Relaxed structures from a DFT study of interstitial H in amorphous InGaZnO4 of low density (4.75 g/cm³)

They can include metastable forms and reference structures, such as a clean host or a free molecule. Learned potentials proposed many of the starting structures, and made any amorphous part.

A periodic cell (24 Ga, 1 H, 24 In, 96 O and 24 Zn atoms, charge -1), relaxed in r2SCAN:
169
Lattice="13.7055 0 0 0 13.7055 0 0 0 13.7055" pbc="T T T"
O 2.183 12.789 0.065
Zn 1.118 11.023 0.219
In 7.004 1.574 0.275
O 7.615 8.114 0.257
O 13.088 1.193 0.351
Ga 7.744 6.261 0.409
Ga 3.183 8.37 0.384
O 4.912 7.965 0.682
Ga 10.42 7.402 0.826
In 4.012 11.53 0.839
O 10.389 11.547 0.75
O 11.916 6.248 0.943
Zn 3.566 2.176 0.953
O 5.356 2.546 1.04
O 6.324 5.258 1.038
In 0.132 6.983 1.038
In 10.793 4.373 1.123
O 5.886 10.617 1.06
O 9.335 5.938 1.215
O 2.52 9.999 1.156
O 8.183 0.098 1.251
O 2.199 7.106 1.267
O 13.477 12.105 1.337
In 0.918 0.282 1.382
Zn 11.691 1.982 1.401
Ga 6.446 8.899 1.553
O 8.189 2.735 1.836
Zn 5.023 6.443 1.933
O 2.168 1.804 2.124
O 10.616 8.626 2.122
Zn 6.514 3.69 2.197
O 13.52 8.691 2.231
In 9.735 10.527 2.338
Ga 8.893 1.232 2.591
O 7.867 9.696 2.59
O 3.876 12.376 2.721
O 10.721 1.028 2.795
O 0.594 5.668 2.753
Zn 1.602 9.214 2.843
O 3.818 5.38 3.002
Ga 2.301 6.362 3.037
O 6.045 7.73 3.034
Ga 12.049 8.738 3.331
In 13.217 11.828 3.381
O 13.244 1.992 3.491
O 1.147 13.419 3.499
In 13.429 4.067 3.648
O 11.57 10.561 3.657
Ga 2.434 12.103 3.84
O 2.497 7.942 3.935
O 1.223 10.762 3.914
O 6.178 3.753 4.032
O 9.008 11.562 4.113
In 1.725 1.634 4.152
Zn 5.056 12.697 4.248
Ga 11.825 1.058 4.287
Ga 7.586 10.3 4.273
O 8.449 1.143 4.407
Zn 4.782 4.885 4.581
O 12.182 13.023 4.716
O 1.407 3.58 4.794
Ga 5.944 7.891 4.848
O 11.92 8.011 4.937
O 5.791 0.663 4.981
O 12.144 4.893 5.031
O 6.466 11.609 4.953
Zn 10.713 11.787 5.048
In 7.237 2.647 5.298
O 3.334 12.523 5.354
In 7.87 13.121 5.373
O 7.335 8.985 5.497
O 4.67 8.983 5.622
O 5.721 6.287 5.724
O 11.375 1.804 5.899
In 12.988 6.669 5.916
O 2.92 1.766 6.018
In 10.731 3.787 6.008
In 2.749 8.325 6.028
O 1.312 6.748 6.136
Ga 4.68 1.145 6.343
O 3.865 4.485 6.268
Ga 2.313 3.569 6.396
O 8.716 3.595 6.416
O 9.758 12.632 6.505
Zn 6.019 9.975 6.715
Ga 3.069 11.631 6.942
O 5.945 2.432 7.049
O 2.049 10.035 7.044
Zn 10.771 0.477 7.244
Ga 4.659 5.916 7.173
O 7.273 13.374 7.435
O 4.718 11.158 7.521
O 3.433 7.126 7.748
O 4.499 0.093 7.816
O 10.784 4.759 7.832
O 1.383 4.096 7.86
O 13.112 6.544 8
Zn 8.742 11.939 7.983
In 1.52 6.193 8.201
O 7.174 10.769 8.176
Ga 5.862 12.377 8.234
O 1.964 12.483 8.177
Zn 7.554 1.361 8.252
O 9.481 1.562 8.287
Zn 9.303 3.593 8.376
Ga 5.368 3.213 8.66
O 5.242 5.048 8.72
In 2.72 0.674 8.786
O 11.587 13.424 8.945
O 0.788 1.37 8.986
Ga 11.902 5.621 8.994
In 1.519 10.563 9.053
Zn 0.273 3.153 9.169
O 3.873 2.448 9.402
O 6.8 2.517 9.636
Zn 13.464 13.604 9.692
O 9.202 11.668 9.801
O 13.401 11.465 9.95
Zn 10.269 0.926 9.97
O 12.731 4.302 10.01
Zn 7.815 10.24 9.978
O 3.334 10.662 10.063
O 5.96 12.701 10.056
O 2.173 6.084 10.192
O 0.746 8.902 10.155
In 11.198 11.748 10.2
O 9.439 3.629 10.272
O 11.273 6.72 10.347
In 4.183 5.719 10.456
O 8.656 8.504 10.473
O 3.176 0.136 10.83
O 11.447 9.716 10.764
Zn 4.2 12.212 10.847
O 5.188 7.443 10.881
O 11.74 1.615 11.012
Ga 8.064 2.717 11.013
Zn 11.246 3.458 11.046
Ga 10.361 8.239 10.966
O 8.585 0.869 11.076
Ga 13.268 9.914 11.092
In 4.335 9.34 11.239
Zn 1.447 7.473 11.349
Ga 7.077 13.486 11.264
In 4.343 2.044 11.448
O 6.453 9.797 11.395
O 0.302 0.064 11.657
O 4.7 4.124 11.691
In 7.113 7.815 11.737
O 11.349 12.697 12.195
Ga 2.002 0.256 12.263
O 5.893 0.835 12.266
O 7.473 5.893 12.32
In 12.007 6.111 12.254
O 2.782 8.498 12.337
Ga 12.374 0.636 12.417
O 4.485 11.301 12.543
O 7.783 12.274 12.455
O 0.135 6.901 12.646
O 7.585 3.108 12.696
O 11.186 4.32 12.747
O 10.594 7.712 12.741
Zn 6.176 4.479 12.832
O 2.82 1.799 12.9
O 13.438 10.31 12.857
H 10.046 1.927 13.045
Zn 6.464 10.984 12.962
In 9.457 13.045 13.384
O 10.49 1.231 13.545
Zn 12.102 11.439 13.645

A periodic cell (24 Ga, 1 H, 24 In, 96 O and 24 Zn atoms, charge -1), relaxed in HSE06:
169
Lattice="13.7055 0 0 0 13.7055 0 0 0 13.7055" pbc="T T T"
O 2.164 12.812 0.061
Zn 1.114 11.046 0.217
In 6.99 1.577 0.276
O 7.599 8.108 0.255
O 13.065 1.167 0.352
Ga 7.747 6.262 0.415
Ga 3.182 8.368 0.387
O 4.904 7.982 0.719
Ga 10.431 7.413 0.834
In 4.02 11.502 0.85
O 10.373 11.525 0.759
Zn 3.54 2.191 0.93
O 5.338 2.531 1.038
O 6.33 5.259 1.041
O 11.923 6.267 0.955
In 10.818 4.395 1.11
In 0.141 6.966 1.055
O 2.513 10 1.14
O 5.894 10.616 1.061
O 9.348 5.948 1.196
O 8.159 0.102 1.253
O 2.195 7.122 1.282
O 13.468 12.109 1.348
In 0.903 0.282 1.375
Zn 11.665 1.973 1.393
Ga 6.454 8.902 1.562
O 8.157 2.717 1.829
Zn 5.041 6.452 1.945
O 2.15 1.798 2.109
O 10.614 8.625 2.141
Zn 6.493 3.678 2.195
O 13.512 8.653 2.259
In 9.741 10.519 2.358
Ga 8.868 1.233 2.596
O 7.873 9.706 2.594
O 0.618 5.638 2.738
O 3.861 12.359 2.711
O 10.695 1.052 2.81
Zn 1.589 9.215 2.847
O 3.827 5.405 3.017
Ga 2.306 6.37 3.042
O 6.069 7.734 3.049
Ga 12.043 8.739 3.352
In 13.207 11.844 3.382
O 13.225 2.029 3.497
O 1.14 13.439 3.493
In 13.424 4.091 3.679
O 11.58 10.566 3.659
Ga 2.417 12.118 3.829
O 1.207 10.783 3.889
O 6.183 3.735 4.036
O 2.477 7.944 3.95
In 1.712 1.654 4.125
O 9.018 11.549 4.12
Zn 5.046 12.673 4.245
Ga 11.815 1.083 4.285
Ga 7.599 10.294 4.28
O 8.417 1.144 4.413
Zn 4.803 4.884 4.582
O 12.171 13.043 4.697
O 1.393 3.576 4.797
Ga 5.971 7.875 4.863
O 6.48 11.606 4.937
O 5.785 0.63 4.978
O 11.906 8.026 4.962
O 12.148 4.918 5.054
Zn 10.713 11.799 5.055
In 7.254 2.67 5.308
O 3.321 12.494 5.344
In 7.847 13.127 5.375
O 7.346 8.984 5.503
O 4.681 8.94 5.644
O 5.754 6.273 5.738
O 11.373 1.831 5.895
O 2.936 1.777 5.958
In 10.738 3.809 6.022
In 12.966 6.702 5.954
In 2.75 8.321 6.034
O 1.281 6.787 6.155
Ga 4.68 1.143 6.323
O 3.859 4.501 6.252
Ga 2.327 3.561 6.376
O 8.728 3.621 6.401
O 9.741 12.647 6.501
Zn 6.014 9.954 6.73
Ga 3.067 11.625 6.94
O 5.936 2.432 7.026
O 2.058 10.026 7.054
Zn 10.764 0.489 7.24
Ga 4.666 5.912 7.167
O 7.268 13.369 7.44
O 4.722 11.17 7.505
O 3.429 7.11 7.727
O 4.485 0.097 7.798
O 1.41 4.094 7.844
O 10.77 4.799 7.828
O 13.122 6.536 8.019
Zn 8.738 11.918 7.973
In 1.529 6.182 8.189
O 7.164 10.762 8.182
Ga 5.858 12.377 8.235
O 1.979 12.463 8.194
Zn 7.58 1.345 8.267
O 9.496 1.593 8.275
Zn 9.3 3.627 8.386
Ga 5.374 3.203 8.645
O 5.221 5.034 8.714
In 2.737 0.648 8.809
O 0.815 1.354 8.97
Ga 11.905 5.618 9.004
O 11.585 13.425 8.955
Zn 0.297 3.143 9.138
In 1.54 10.547 9.059
O 3.902 2.419 9.412
O 6.835 2.562 9.592
Zn 13.476 13.591 9.67
O 9.233 11.618 9.774
O 13.405 11.458 9.934
Zn 10.27 0.947 9.962
O 12.729 4.271 9.97
Zn 7.828 10.212 9.968
O 3.35 10.635 10.069
O 5.949 12.707 10.055
O 2.193 6.092 10.173
O 0.76 8.915 10.175
In 11.205 11.749 10.202
O 9.45 3.629 10.284
O 11.294 6.723 10.362
In 4.191 5.718 10.451
O 8.666 8.479 10.483
O 3.171 0.121 10.841
O 11.457 9.717 10.754
O 5.207 7.432 10.863
Zn 4.196 12.196 10.863
O 8.55 0.873 11.013
Ga 8.065 2.721 11
Ga 10.375 8.242 10.968
O 11.703 1.617 11.05
Zn 11.264 3.471 11.062
Ga 13.272 9.928 11.088
In 4.353 9.32 11.233
Ga 7.058 13.497 11.265
Zn 1.458 7.466 11.352
O 6.458 9.778 11.401
In 4.333 2.058 11.454
O 0.293 0.077 11.643
O 4.694 4.133 11.69
In 7.12 7.802 11.732
O 11.337 12.683 12.198
Ga 1.988 0.266 12.257
O 5.88 0.853 12.259
O 7.476 5.896 12.329
In 12.022 6.149 12.269
O 2.828 8.459 12.333
Ga 12.365 0.615 12.413
O 7.776 12.296 12.456
O 4.483 11.29 12.56
O 7.565 3.089 12.679
O 11.23 4.36 12.746
O 0.157 6.889 12.668
Zn 6.181 4.481 12.829
O 10.618 7.74 12.751
O 13.44 10.329 12.848
O 2.802 1.818 12.874
H 10.02 1.876 13.033
Zn 6.468 10.98 12.959
In 9.44 13.02 13.417
O 10.453 1.196 13.555
Zn 12.093 11.435 13.652

A periodic cell (24 Ga, 24 In, 96 O and 24 Zn atoms), relaxed in r2SCAN:
168
Lattice="13.7055 0 0 0 13.7055 0 0 0 13.7055" pbc="T T T"
In 9.42 3.848 0.131
In 6.938 1.438 0.2
O 7.51 8.196 0.221
Zn 1.089 11.047 0.156
O 13.223 1.273 0.283
Ga 3.12 8.378 0.377
Ga 7.622 6.399 0.471
O 4.848 8.021 0.747
O 10.394 11.565 0.74
In 3.97 11.516 0.821
Zn 3.594 2.158 0.875
O 5.411 2.502 1.022
O 6.236 5.277 1.004
O 11.976 6.021 0.97
Ga 10.488 7.096 0.964
O 9.197 5.744 1.122
In 0.102 6.936 1.075
O 2.46 10.01 1.128
O 5.871 10.68 1.074
O 13.455 12.167 1.246
O 8.248 0.255 1.3
Zn 11.7 1.627 1.27
O 2.175 7.108 1.287
In 0.99 0.281 1.356
Ga 6.379 8.953 1.567
O 8.314 2.945 1.7
Zn 4.963 6.487 1.956
O 2.271 1.763 2.119
Zn 6.474 3.722 2.15
O 10.565 8.443 2.181
In 9.73 10.416 2.244
O 13.471 8.657 2.255
Ga 8.909 1.421 2.598
O 7.854 9.668 2.562
O 3.802 12.345 2.712
O 10.732 1.664 2.847
Zn 1.543 9.229 2.835
O 0.622 5.739 2.86
O 3.819 5.405 3.05
O 6.099 7.696 3.018
Ga 2.323 6.428 3.075
In 13.143 11.839 3.261
Ga 12.01 8.705 3.366
O 1.11 13.451 3.493
O 13.349 2.128 3.577
O 11.515 10.546 3.587
Ga 2.359 12.099 3.846
In 13.605 4.165 3.861
O 2.531 8.023 3.933
O 1.117 10.787 3.877
O 6.212 3.714 3.986
O 8.958 11.62 3.984
In 1.811 1.635 4.145
Ga 7.615 10.307 4.243
Zn 5.006 12.585 4.239
Ga 11.884 1.23 4.278
O 8.419 1.24 4.367
O 12.005 13.131 4.404
Zn 4.819 4.864 4.581
O 1.646 3.6 4.799
Ga 6.04 7.856 4.839
O 5.792 0.555 4.945
Zn 10.638 11.843 4.921
O 11.901 8.087 5.022
O 6.456 11.559 4.951
O 12.229 4.96 5.148
In 7.324 2.783 5.346
In 7.798 13.16 5.301
O 3.302 12.449 5.35
O 7.415 8.975 5.463
O 4.752 8.917 5.631
O 5.82 6.239 5.703
O 11.417 1.844 5.933
In 12.995 6.787 6.016
In 2.814 8.326 6.031
O 2.979 1.706 6.063
In 10.825 3.837 6.1
O 1.327 6.806 6.162
Ga 4.748 1.073 6.336
O 4.032 4.401 6.324
O 8.789 3.707 6.448
O 9.724 12.663 6.417
Ga 2.451 3.527 6.451
Zn 6.079 9.953 6.693
O 6.032 2.38 7.027
Ga 3.08 11.57 6.956
O 2.062 9.985 7.067
Zn 10.736 0.479 7.197
Ga 4.763 5.908 7.168
O 7.281 13.331 7.415
O 4.747 11.114 7.499
O 3.513 7.09 7.736
O 4.543 0.066 7.834
O 1.46 4.154 7.827
Zn 8.77 11.92 7.931
O 10.86 4.726 7.953
O 13.154 6.553 8.084
Zn 7.543 1.32 8.228
In 1.577 6.242 8.211
O 7.215 10.733 8.169
Ga 5.883 12.325 8.229
O 1.98 12.44 8.164
O 9.461 1.572 8.267
Zn 9.321 3.601 8.412
Ga 5.389 3.21 8.605
In 2.701 0.632 8.712
O 5.353 5.046 8.721
O 0.833 1.475 8.941
O 11.57 13.371 8.866
Ga 11.97 5.622 9.103
In 1.477 10.528 9.07
Zn 0.404 3.277 9.183
O 3.863 2.462 9.302
O 6.776 2.475 9.634
Zn 13.241 0.324 9.729
O 9.27 11.64 9.754
Zn 10.219 0.779 9.917
Zn 7.894 10.186 9.949
O 13.376 11.274 9.97
O 12.799 4.283 10.105
O 3.315 10.624 10.053
O 5.949 12.631 10.06
O 2.215 6.02 10.194
O 0.773 8.778 10.158
In 11.284 11.65 10.151
O 9.42 3.619 10.314
In 4.227 5.712 10.415
O 11.292 6.605 10.499
O 8.707 8.451 10.509
O 3.163 0.142 10.781
O 11.8 1.51 10.832
Zn 4.15 12.188 10.82
Zn 11.269 3.344 10.948
O 5.221 7.427 10.893
O 11.423 9.618 10.881
O 8.57 0.807 11.011
Ga 8.063 2.626 10.962
Ga 10.38 8.124 11.111
Ga 13.264 9.751 11.105
In 4.344 9.327 11.237
Ga 7.067 13.432 11.228
In 4.298 2.041 11.337
Zn 1.44 7.369 11.384
O 6.488 9.805 11.377
O 0.249 0.102 11.616
O 4.757 4.091 11.641
In 7.134 7.806 11.712
O 5.922 0.918 12.15
O 11.348 12.659 12.13
Ga 1.956 0.272 12.196
O 2.799 8.434 12.316
Ga 12.283 0.651 12.419
O 7.508 5.878 12.382
In 11.992 5.929 12.422
O 4.481 11.286 12.524
O 7.722 12.402 12.6
O 7.724 3.093 12.728
O 11.1 4.079 12.741
O 0.135 6.777 12.674
O 2.833 1.798 12.845
Zn 6.161 4.517 12.806
O 10.534 7.519 12.868
O 13.429 10.22 12.867
Zn 6.461 10.973 12.952
O 10.584 1.234 13.446
In 9.52 13.124 13.368
Zn 12.07 11.38 13.546
O 2.182 12.794 13.699
